Relaxed surfaces of Y2Sc3Rh2 (C2/c)

Miller indices refer to the conventional cell with roughly a = 15.2 Å, b = 6.2 Å, c = 6.9 Å, beta = 97.0°. A slab's termination, or an adsorbate's site, needn't be the most stable one. Unless it was free, the lattice is the bulk crystal's, which may come from another functional.

A (100) slab with O added as an adsorbate (1 O, 4 Rh, 6 Sc and 4 Y atoms), relaxed in RPBE with the first 8 atoms held:
15
Lattice="6.1975 0 0 0 7.057 0 0 0 21.952" pbc="T T F"
Sc 2.603 3.191 6.522
Sc 3.594 6.719 6.522
Rh 2.113 1.177 7.997
Rh 4.084 4.706 7.997
Y 5.521 2.191 8.201
Y 0.677 5.72 8.201
Sc 2.576 3.248 9.726
Sc 3.621 6.777 9.726
Rh 1.788 5.348 11.107
Y 0.619 0.785 11.268
Rh 4.065 1.732 11.421
Y 5.453 4.264 11.477
Sc 2.754 3.45 12.939
Sc 3.459 6.59 12.913
O 4.178 4.785 13.339

A (100) slab with O added as an adsorbate (1 O, 4 Rh, 6 Sc and 4 Y atoms), relaxed in RPBE with the first 8 atoms held:
15
Lattice="6.1975 0 0 0 7.057 0 0 0 21.952" pbc="T T F"
Sc 2.603 3.191 6.522
Sc 3.594 6.719 6.522
Rh 2.113 1.177 7.997
Rh 4.084 4.706 7.997
Y 5.521 2.191 8.201
Y 0.677 5.72 8.201
Sc 2.576 3.248 9.726
Sc 3.621 6.777 9.726
Y 0.603 0.853 11.439
Rh 3.799 1.683 11.435
Rh 2.211 5.377 11.41
Y 5.564 4.131 11.519
O 0.556 2.699 12.694
Sc 2.37 3.282 12.998
Sc 3.577 6.776 12.986

A (100) slab (4 Rh, 6 Sc and 4 Y atoms), relaxed in RPBE with the first 8 atoms held:
14
Lattice="6.1975 0 0 0 7.057 0 0 0 21.952" pbc="T T F"
Sc 2.603 3.191 6.522
Sc 3.594 6.719 6.522
Rh 2.113 1.177 7.997
Rh 4.084 4.706 7.997
Y 5.521 2.191 8.201
Y 0.677 5.72 8.201
Sc 2.576 3.248 9.726
Sc 3.621 6.777 9.726
Y 0.677 0.772 11.255
Y 5.528 4.296 11.253
Rh 4.087 1.784 11.451
Rh 2.113 5.316 11.46
Sc 2.607 3.301 12.926
Sc 3.602 6.83 12.928

A (100) slab with OH added as an adsorbate (1 H, 1 O, 4 Rh, 6 Sc and 4 Y atoms), relaxed in RPBE with the first 8 atoms held:
16
Lattice="6.1975 0 0 0 7.057 0 0 0 21.952" pbc="T T F"
Sc 2.603 3.191 6.522
Sc 3.594 6.719 6.522
Rh 2.113 1.177 7.997
Rh 4.084 4.706 7.997
Y 5.521 2.191 8.201
Y 0.677 5.72 8.201
Sc 2.576 3.248 9.726
Sc 3.621 6.777 9.726
Rh 1.864 5.329 11.212
Y 0.601 0.794 11.272
Y 5.44 4.301 11.341
Rh 4.052 1.764 11.451
Sc 2.691 3.41 12.927
Sc 3.429 6.705 12.901
O 4.167 4.821 13.681
H 4.834 4.641 14.367

A (100) slab with OH added as an adsorbate (1 H, 1 O, 4 Rh, 6 Sc and 4 Y atoms), relaxed in RPBE with the first 8 atoms held:
16
Lattice="6.1975 0 0 0 7.057 0 0 0 21.952" pbc="T T F"
Sc 2.603 3.191 6.522
Sc 3.594 6.719 6.522
Rh 2.113 1.177 7.997
Rh 4.084 4.706 7.997
Y 5.521 2.191 8.201
Y 0.677 5.72 8.201
Sc 2.576 3.248 9.726
Sc 3.621 6.777 9.726
Y 0.729 0.741 11.206
Rh 4.303 1.821 11.208
Y 5.635 4.312 11.299
Rh 2.152 5.338 11.521
Sc 2.791 3.168 12.948
Sc 3.567 6.997 12.979
O 2.558 1.406 14.146
H 1.835 1.198 14.761
